Relaxed structures: amorphous Sn56Zn29W15 oxide

A learned potential made each cell by melting and quenching, and DFT then relaxed it at 0 K.

A cell of the glass, with its volume free (O65Sn20W5Zn10), relaxed in r2SCAN+rVV10:
100
Lattice="10.847 0 0 0 10.847 0 0 0 10.847" pbc="T T T"
O 8.205 5.992 0.241
O 4.296 2.647 0.517
O 6.401 0.923 0.569
O 0.296 5.905 0.612
O 7.638 9.14 0.735
O 8.945 0.612 0.798
Sn 9.5 4.615 0.784
O 10.843 9.512 0.881
Sn 6.837 7.311 0.971
O 4.144 10.156 1.045
O 2.328 4.662 1.147
O 1.338 1.253 1.159
W 6.196 3.128 1.27
O 4.926 7.632 1.301
O 7.991 3.326 1.358
Zn 0.368 7.615 1.582
Sn 2.11 10.318 1.568
Sn 2.666 2.693 1.66
O 10.824 3.391 1.711
O 2.314 8.238 1.668
Zn 10.276 1.617 1.829
O 5.646 4.705 1.827
Sn 9.012 9.832 2.072
Sn 5.455 0.188 2.276
O 3.455 1.087 2.706
O 5.884 2.128 2.787
Sn 0.828 4.842 2.841
O 9.693 5.404 2.795
O 9.735 8.125 2.809
O 7.158 6.8 2.901
O 10.214 0.171 3.147
O 7.28 10.37 3.164
O 2.311 3.612 3.451
Zn 5.622 5.705 3.505
O 1.233 6.637 3.554
O 2.155 9.847 3.621
Sn 2.797 7.913 3.66
Sn 8.841 6.792 4.028
O 4.926 10.294 4.139
O 4.433 7.019 4.153
O 9.385 2.366 4.339
Sn 3.131 0.44 4.685
O 1.328 1.455 4.923
O 0.227 4.294 4.904
O 5.664 4.469 4.959
Sn 10.328 0.654 5.089
Sn 6.758 9.957 5.116
O 8.397 5.166 5.236
O 8.039 8.289 5.166
O 3.748 2.179 5.422
Sn 2.11 3.307 5.547
Zn 5.572 2.582 5.621
W 9.418 3.61 5.667
Zn 1.086 6.326 5.732
O 2.444 7.816 5.713
O 0.134 9.729 5.676
O 2.572 5.148 6.035
Zn 3.963 6.501 6.038
O 8.524 10.641 6.042
O 10.165 6.944 6.054
O 7.661 3.081 6.272
O 6.076 0.782 6.364
O 3.145 10.492 6.555
O 9.962 1.905 6.726
Sn 6.602 4.879 6.655
Sn 9.504 8.796 6.672
O 5.791 9.122 6.663
Zn 1.726 9.218 6.811
O 5.535 6.508 7.106
Zn 7.897 1.341 7.175
O 10.127 4.126 7.329
O 1.561 2.903 7.479
O 5.344 3.531 7.516
Sn 4.781 10.592 7.737
Zn 9.672 6.062 7.933
O 8.371 7.92 8.034
O 7.888 5.334 8.053
O 0.321 8.865 8.12
Sn 6.351 7.974 8.242
W 0.171 2.86 8.695
O 4.365 8.803 8.795
O 0.629 5.683 8.868
O 4.178 1.138 8.956
O 0.166 1.11 9.137
O 7.79 1.555 9.092
O 6.539 10.009 9.121
Sn 4.526 3.024 9.235
O 3.384 4.652 9.386
O 9.134 10.085 9.459
Zn 7.068 5.174 9.706
O 9.667 3.626 9.809
Sn 0.266 9.998 9.75
O 6.124 6.938 9.912
O 1.329 3.355 10.016
W 7.712 0.168 10.175
O 6.243 3.53 10.209
W 1.85 5.351 10.161
O 2.582 6.978 10.224
O 2.183 9.857 10.337
Sn 3.817 8.481 10.717

A cell of the glass, with its volume free (O63Sn19W5Zn10), relaxed in r2SCAN+rVV10:
97
Lattice="10.6672 0 0 0 10.6672 0 0 0 10.6672" pbc="T T T"
O 3.675 0.276 0.058
Sn 6.92 6.417 0.204
Sn 6.988 0.447 0.271
Zn 1.139 4.253 0.25
Sn 10.649 6.92 0.262
W 3.46 2.098 0.463
O 9.641 3.125 0.52
O 8.869 6.095 0.566
W 10.374 10.212 0.67
O 4.264 3.765 0.911
O 5.625 1.733 1.015
O 1.794 2.578 0.994
O 7.067 4.523 0.95
O 10.33 8.532 1.408
O 0.325 5.42 1.646
W 3.196 9.112 1.568
O 1.734 10.028 1.74
O 10.268 0.851 1.878
Sn 9.121 4.396 1.945
O 6.737 7.547 1.856
O 7.706 10.456 1.999
Sn 5.903 3.469 2.16
O 4.801 9.84 2.222
O 2.855 7.568 2.348
O 3.436 1.514 2.398
O 7.735 2.82 2.94
Zn 1.804 5.912 2.868
Zn 8.76 1.116 3.091
Sn 6.657 9.143 3.079
Zn 1.477 2.688 3.21
O 5.475 5.165 3.23
O 10.422 3.636 3.425
O 2.638 4.292 3.511
O 8.536 5.454 3.557
Zn 6.919 6.425 3.625
W 4.446 0.802 3.783
O 5.055 2.665 3.913
O 6.132 0.197 4.047
O 3.16 10.235 4.105
O 5.379 7.895 4.192
O 0.656 6.504 4.348
O 8.076 8.419 4.303
O 1.161 1.309 4.581
Sn 4.209 4.583 4.689
O 9.034 0.466 4.915
Zn 7.508 3.035 4.89
Sn 9.983 5.047 4.968
O 4.04 1.189 5.639
O 3.529 6.285 5.583
O 6.101 4.215 5.745
Sn 9.252 9.236 5.689
O 9.259 3.318 5.768
O 2.867 8.616 5.83
W 4.709 8.009 5.912
Sn 2.255 0.157 5.968
Sn 10.366 1.653 5.983
Sn 1.593 6.967 6.089
O 8.586 5.974 6.241
O 6.88 1.783 6.266
O 5.391 9.569 6.297
O 3.543 3.592 6.363
O 0.853 5.067 6.542
O 10.393 7.819 6.494
O 0.297 10.275 6.504
O 5.966 6.832 6.595
Sn 5.135 2.529 6.918
O 1.394 2.011 7.045
Sn 7.054 5.216 7.334
O 7.989 9.53 7.314
Sn 1.968 3.786 7.701
Sn 7.475 0.724 7.813
O 9.377 1.513 7.816
Zn 9.511 6.568 7.94
O 2.599 10.362 7.902
O 1.87 7.459 8.019
O 5.365 0.948 8.198
O 4.531 8.172 8.193
Zn 6.627 8.355 8.217
O 5.923 3.824 8.316
Zn 0.806 9.171 8.301
O 8.666 4.619 8.456
O 3.289 5.012 8.574
O 7.325 6.723 8.885
Sn 4.226 10.083 8.954
O 0.582 3.719 9.147
O 10.169 7.82 9.243
Sn 9.337 2.983 9.253
Sn 3.286 6.864 9.306
O 3.318 2.524 9.382
O 7.563 1.806 9.559
Zn 4.786 4.36 9.732
O 6.148 9.717 9.761
O 0.813 10.394 9.968
O 4.982 6.232 10.343
O 8.848 10.341 10.369
O 3.3 8.581 10.478
O 1.84 6.206 10.562

A cell of the glass, with its volume free (O63Sn19W5Zn10), relaxed in r2SCAN+rVV10:
97
Lattice="10.8276 0 0 0 10.8276 0 0 0 10.8276" pbc="T T T"
O 2.854 5.789 0.092
O 3.377 8.441 0.131
O 4.219 2.836 0.167
O 7.739 1.392 0.281
O 1.535 3.262 0.437
O 0.482 9.109 0.376
Sn 6.29 2.906 0.501
Sn 1.509 7.345 0.471
O 10.809 0.824 0.576
W 2.675 1.957 0.606
O 9.779 3.855 0.684
Sn 8.937 5.618 0.737
O 5.601 7.048 0.894
O 7.113 4.636 1.018
O 8.373 9.589 0.996
O 5.753 9.684 1.211
Zn 9.519 2.107 1.373
Zn 3.344 4.692 1.517
O 10.746 6.402 1.454
Zn 0.384 4.322 1.946
Sn 10.332 10.034 1.852
Sn 4.191 8.566 2.04
Sn 7.188 0.072 2.074
O 5.901 1.742 2.129
O 8.078 6.74 2.236
O 2.813 1.604 2.339
O 2.408 7.546 2.297
O 4.986 4.291 2.457
Sn 6.256 5.937 2.547
O 9.089 0.626 2.665
O 2.034 4.543 2.905
O 9.704 8.62 3.133
O 0.911 10.458 3.185
O 9.668 5.028 3.3
O 0.048 2.582 3.355
O 7.922 2.874 3.364
O 5.198 7.38 3.43
Zn 2.11 6.333 3.698
W 9.657 6.912 3.674
Zn 1.984 2.732 3.76
Sn 6.011 3.073 3.754
O 3.739 9.383 3.866
O 6.852 10.305 3.923
Zn 10.553 0.774 4.251
O 6.542 4.981 4.396
Sn 9.443 3.451 4.529
O 0.412 6.826 4.464
Zn 2.004 10.014 4.746
O 8.458 6.921 4.978
O 3.405 6.07 5.117
O 5.783 1.741 5.173
Sn 4.307 7.987 5.27
Sn 7.549 0.461 5.461
O 9.135 1.634 5.518
O 2.72 3.024 5.491
O 0.49 0.099 5.896
O 3.028 0.458 5.918
O 0.174 3.866 5.922
O 2.44 8.458 6.084
Sn 2.279 4.782 6.219
Sn 7.248 5.735 6.183
O 8.644 4.267 6.281
O 5.805 7.156 6.312
O 8.184 9.627 6.416
O 5.225 9.571 6.554
Sn 4.759 0.723 6.671
Zn 1.63 1.531 6.66
Zn 10.052 9.979 6.947
O 5.996 4.24 7.002
O 1.195 6.156 7.032
O 6.748 0.89 7.33
O 10.593 8.183 7.36
Sn 6.782 8.595 7.532
W 10.072 3.591 7.641
O 7.957 6.909 7.651
W 1.611 7.883 7.697
O 3.388 4.503 7.887
O 4.21 2.047 8.045
O 0.712 2.583 8.037
O 8.82 2.56 8.41
W 4.972 3.739 8.353
O 3.252 7.32 8.36
O 1.641 9.678 8.395
Zn 9.688 6.97 8.632
O 10.072 4.978 8.705
O 9.756 0.041 8.753
Sn 7.88 0.91 9.067
O 5.861 7.843 9.241
O 7.254 9.817 9.218
O 6.338 2.659 9.365
O 0.814 7.217 9.43
O 5.229 4.992 9.674
Sn 0.612 10.596 9.803
Sn 4.315 6.836 9.981
O 2.442 0.587 10.289
O 8.513 7.076 10.302
Sn 7.051 8.452 10.807

A cell of the glass, with its volume free (O66Sn19W6Zn10), relaxed in r2SCAN+rVV10:
101
Lattice="10.9544 0 0 0 10.9544 0 0 0 10.9544" pbc="T T T"
O 2.591 5.937 0.004
O 5.562 0.736 0.074
O 9.342 3.688 0.133
Sn 9.566 1.63 0.303
O 6.651 8.78 0.355
O 4.316 3.138 0.49
O 10.87 0.123 0.871
Sn 3.692 1.031 0.861
Sn 2.53 3.948 0.906
O 0.66 4.539 0.877
Sn 0.761 6.583 0.859
O 5.414 6.496 0.966
Zn 6.975 10.721 1.033
O 6.79 4.38 1.104
O 0.961 8.512 1.104
O 2.043 2.036 1.49
O 8.057 1.222 1.661
O 2.476 10.452 1.72
O 9.869 6.057 1.849
W 5.666 8.087 1.889
O 10.466 2.377 1.977
Zn 5.599 3.196 2.054
W 10.086 4.303 2.193
O 5.71 9.97 2.343
O 3.979 8.054 2.495
O 4.547 1.487 2.646
Sn 0.701 0.844 2.715
O 1.524 6.794 2.738
O 3.064 4.381 2.816
Sn 2.121 8.79 2.986
O 8.592 3.837 3.071
O 6.766 7.596 3.181
O 0.302 4.29 3.538
Sn 8.126 1.883 3.599
O 0.533 9.855 3.627
O 6.339 3.067 3.792
Sn 5.237 0.133 4.016
Zn 3.423 2.798 3.966
O 9.869 0.823 4.072
O 1.814 1.609 4.237
Sn 1.885 5.468 4.185
O 3.408 10.097 4.33
O 7.086 0.514 4.503
O 8.475 8.977 4.836
Zn 7.029 4.493 4.854
O 2.494 7.717 4.861
O 7.966 6.188 5.132
O 5.81 9.329 5.14
O 5.323 6.869 5.281
W 7.128 7.874 5.304
O 4.298 1.495 5.35
O 3.197 4.568 5.39
Sn 10.167 10.143 5.356
O 8.492 2.988 5.482
O 0.56 5.96 5.561
Sn 4.051 8.615 5.763
Sn 2.482 0.558 5.852
Zn 9.726 6.199 5.986
Zn 1.213 7.659 6.32
O 0.902 10.479 6.321
O 5.929 4.214 6.471
O 10.309 8.35 6.529
Sn 4.467 5.509 6.608
Zn 5.433 2.356 6.666
O 9.217 0.252 6.95
W 8.903 2.168 7.01
O 10.706 2.361 7.027
O 3.544 10.152 6.968
O 7.093 7.943 7.086
O 3.928 7.373 7.341
O 7.119 1.536 7.433
O 2.248 1.994 7.361
O 9.397 6.169 7.89
O 1.367 7.244 8.196
O 4.722 1.765 8.434
O 8.692 3.369 8.36
O 3.588 5.036 8.376
W 1.06 2.612 8.581
O 0.403 4.283 8.575
Sn 10.408 7.83 8.579
O 5.815 9.985 8.765
Zn 9.516 10.603 8.8
Zn 3.788 10.163 8.86
Sn 6.348 0.93 9.189
Sn 3.11 6.874 9.191
Sn 6.795 8.317 9.209
O 8.684 8.807 9.152
Zn 4.159 3.378 9.277
O 0.174 9.627 9.274
Sn 9.592 4.895 9.438
O 5.487 6.831 9.444
O 10.862 1.569 9.534
O 6.008 4.106 9.496
O 2.251 3.073 9.895
O 8.257 0.692 9.958
O 3.043 8.716 10.004
O 2.763 0.371 10.11
O 7.97 6.043 10.165
O 10.567 6.56 10.196
W 6.387 5.379 10.653
Sn 1.423 9.967 10.801

A cell of the glass, with its volume free (O63Sn19W5Zn10), relaxed in r2SCAN+rVV10:
97
Lattice="10.6435 0 0 0 10.6435 0 0 0 10.6435" pbc="T T T"
O 0.97 9.518 0.023
O 2.37 4.309 0.113
O 7.598 5.379 0.092
Sn 9.698 6.03 0.14
O 1.003 6.746 0.444
O 3.623 10.024 0.519
O 4.017 2.081 0.778
W 6.818 3.809 0.926
W 4.928 0.485 0.971
O 3.717 7.215 1.112
O 9.48 7.728 1.22
Sn 10.214 2.924 1.374
Sn 2.309 5.655 1.549
O 1.218 1.808 1.614
O 6.618 7.495 1.55
O 8.193 10.269 1.621
O 6.347 1.878 1.69
O 8.392 3.738 1.88
Zn 0.685 8.324 1.856
O 0.257 4.685 2.233
Zn 2.833 2.527 2.332
O 5.824 4.524 2.257
O 5.637 9.984 2.257
Sn 4.977 8.033 2.513
Sn 8.19 8.295 2.618
O 1.589 9.799 2.726
O 3.14 4.327 2.817
O 9.493 1.721 2.905
Zn 0.127 0.343 2.967
Sn 7.634 1.076 3.001
O 1.606 6.779 3.171
O 3.912 1.107 3.292
O 4.404 6.559 3.714
O 9.055 6.708 3.727
O 9.64 9.321 3.687
Sn 4.749 4.662 4.016
O 3.944 8.876 4.035
O 6.794 2.608 4.092
Sn 0.014 5.383 4.159
O 6.766 7.956 4.171
Sn 2.672 10.441 4.294
O 6.826 0.065 4.598
O 0.981 0.92 4.795
Sn 2.756 7.241 4.913
Sn 5.207 1.516 4.965
O 4.108 3.147 5.12
O 1.204 4.005 5.071
O 6.389 4.901 5.198
O 9.048 4.787 5.322
Sn 7.718 6.461 5.321
Sn 10.418 8.559 5.4
Zn 5.561 9.063 5.446
O 0.713 6.737 5.526
O 1.768 8.995 5.473
O 3.367 5.451 5.653
O 9.087 1.817 5.76
Sn 7.719 3.358 5.792
O 4.02 0.159 5.869
O 8.922 7.72 6.399
O 4.256 7.777 6.417
O 9.777 10.24 6.362
W 2.485 3.96 6.455
Sn 7.833 0.361 6.553
W 0.347 1.243 6.572
O 6.405 1.867 6.576
O 2.149 2.098 6.628
O 6.826 9.376 6.957
O 6.791 6.523 7.159
O 1.085 0.093 7.7
Zn 3.181 0.513 7.744
O 10.556 2.636 7.684
O 7.736 3.991 7.747
O 1.62 4.706 7.725
O 4.11 3.717 7.757
Zn 5.852 4.844 7.998
W 4.368 7.908 8.247
Sn 7.783 7.968 8.167
O 8.337 1.105 8.357
O 4.278 9.699 8.394
O 2.693 7.691 8.807
Sn 9.019 2.96 8.909
O 4.771 6.152 9.026
O 9.445 6.991 9.051
O 2.649 1.599 9.269
O 6.093 8.178 9.295
O 8.631 9.387 9.355
Zn 10.376 8.649 9.622
Sn 3.608 3.295 9.678
O 6.041 0.276 10.222
O 5.505 3.895 10.205
Sn 8.1 0.408 10.286
O 10.053 4.126 10.267
O 7.658 2.505 10.359
Zn 1.337 0.785 10.47
O 9.936 1.469 10.465
Zn 5.998 6.635 10.516
Zn 2.581 8.424 10.596
